Relaxed crystal structures

TlAgCdTe2 (Pnma), relaxed in r2SCAN+rVV10:
{"group": "Pnma", "cell": {"a": 10.638, "b": 4.669, "c": 11.995}, "sites": [["Tl", "4c", 0.2703, 0.25, 0.3081], ["Cd", "4c", 0.0631, 0.25, 0.6133], ["Ag", "4c", 0.0578, 0.25, 0.0435], ["Te", "4c", 0.4482, 0.25, 0.678], ["Te", "4c", 0.3278, 0.25, 0.0207]]}

Cd7Sb2Te4 (P42/nmc), relaxed in r2SCAN+rVV10:
{"group": "P4_2/nmc", "origin": 1, "cell": {"a": 4.681, "c": 39.045}, "sites": [["Cd", "2a", 0, 0, 0], ["Cd", "4c", 0, 0, 0.4184], ["Cd", "4c", 0, 0, 0.1632], ["Cd", "4c", 0, 0, 0.2563], ["Te", "4d", 0, 0.5, 0.0408], ["Te", "4d", 0, 0.5, 0.3776], ["Sb", "4d", 0, 0.5, 0.2047]]}

Mg2Cd5Sb2Te4 (C2/c), relaxed in r2SCAN+rVV10:
{"group": "C2/c", "cell": {"a": 6.622, "b": 6.622, "c": 38.472, "beta": 90.17}, "sites": [["Cd", "4e", 0, 0.7542, 0.75], ["Te", "8f", 0.751, 0.0045, 0.7917], ["Mg", "8f", 0.0018, 0.2547, 0.8314], ["Te", "8f", 0.2491, 0.0014, 0.8711], ["Cd", "8f", -0.0025, 0.749, 0.9129], ["Sb", "8f", 0.7745, 0.0253, 0.9547], ["Cd", "8f", 0.0209, 0.271, 0.9948]]}

Cd7Sb2Te4 (C2/c), relaxed in r2SCAN+rVV10:
{"group": "C2/c", "cell": {"a": 6.635, "b": 6.635, "c": 38.756, "beta": 90.15}, "sites": [["Cd", "4e", 0, 0.7535, 0.75], ["Te", "8f", 0.7514, 0.0044, 0.791], ["Cd", "8f", 0.0025, 0.2547, 0.8319], ["Te", "8f", 0.2484, 0, 0.8729], ["Cd", "8f", -0.0034, 0.7476, 0.9139], ["Sb", "8f", 0.775, 0.0253, 0.9552], ["Cd", "8f", 0.021, 0.2712, 0.9949]]}

Cd8Sb2Te5 (C2/c), relaxed in r2SCAN+rVV10:
{"group": "C2/c", "cell": {"a": 6.62, "b": 6.62, "c": 45.257, "beta": 90.12}, "sites": [["Te", "4e", 0, 0.7465, 0.75], ["Cd", "8f", 0.7504, -0.0035, 0.7852], ["Te", "8f", 0.0016, 0.2458, 0.8204], ["Cd", "8f", 0.2526, 0.9955, 0.8556], ["Te", "8f", -0.0016, 0.7502, 0.8908], ["Cd", "8f", 0.7463, 0.0023, 0.926], ["Sb", "8f", 0.0248, 0.2245, 0.9615], ["Cd", "8f", 0.2711, 0.979, 0.9956]]}

Cd6ZnSb2Te4 (C2/c), relaxed in r2SCAN+rVV10:
{"group": "C2/c", "cell": {"a": 6.551, "b": 6.551, "c": 38.522, "beta": 90.07}, "sites": [["Zn", "4e", 0, 0.7515, 0.75], ["Te", "8f", 0.7507, 0.0021, 0.7856], ["Cd", "8f", 0.0014, 0.2525, 0.8277], ["Te", "8f", 0.2467, -0.0025, 0.8697], ["Cd", "8f", -0.0055, 0.7451, 0.9118], ["Sb", "8f", 0.7732, 0.0235, 0.9541], ["Cd", "8f", 0.0192, 0.2692, 0.9949]]}

Cd6ZnSb2Te4 (C2), relaxed in r2SCAN+rVV10:
{"group": "C2", "cell": {"a": 6.544, "b": 6.549, "c": 38.962, "beta": 90.28}, "sites": [["Cd", "2a", 0, 0.7663, 0], ["Te", "4c", 0.7518, 0.017, 0.0416], ["Cd", "4c", 0.0033, 0.2672, 0.0831], ["Te", "4c", 0.25, 1.0127, 0.1247], ["Cd", "4c", 0.9974, 0.7621, 0.1662], ["Sb", "4c", 0.7766, 0.0392, 0.2089], ["Zn", "4c", 0.0172, 0.2809, 0.2454], ["Cd", "4c", 0.9577, 0.7217, 0.2535], ["Sb", "4c", 0.2114, 0.9668, 0.2922], ["Cd", "4c", 0.004, 0.2583, 0.3337], ["Te", "4c", 0.7519, 0.0047, 0.3753], ["Cd", "4c", -0.0037, 0.7479, 0.4169], ["Te", "4c", 0.2478, -0.0013, 0.4584], ["Cd", "2b", 0, 0.25, 0.5]]}

Cd6ZnSb2Te4 (P21/c), relaxed in r2SCAN+rVV10:
{"group": "P2_1/n", "cell": {"a": 6.558, "b": 6.559, "c": 38.366, "beta": 90.04}, "sites": [["Cd", "4e", 0.0002, 0.7507, 0.7497], ["Te", "4e", 0.7642, 0.0134, 0.792], ["Te", "4e", 0.237, 0.4893, 0.7921], ["Zn", "4e", 0.0009, 0.2516, 0.831], ["Cd", "4e", 0.5011, 0.7517, 0.8304], ["Te", "4e", 0.2383, 0.0113, 0.8694], ["Te", "4e", 0.7565, 0.4846, 0.8694], ["Cd", "4e", 0.9952, 0.7457, 0.9104], ["Cd", "4e", 0.4952, 0.2455, 0.9126], ["Sb", "4e", 0.772, 0.0151, 0.9541], ["Sb", "4e", 0.2738, 0.5311, 0.9538], ["Cd", "4e", 0.0177, 0.2706, 0.9931], ["Cd", "4e", 0.52, 0.7675, 0.9966]]}
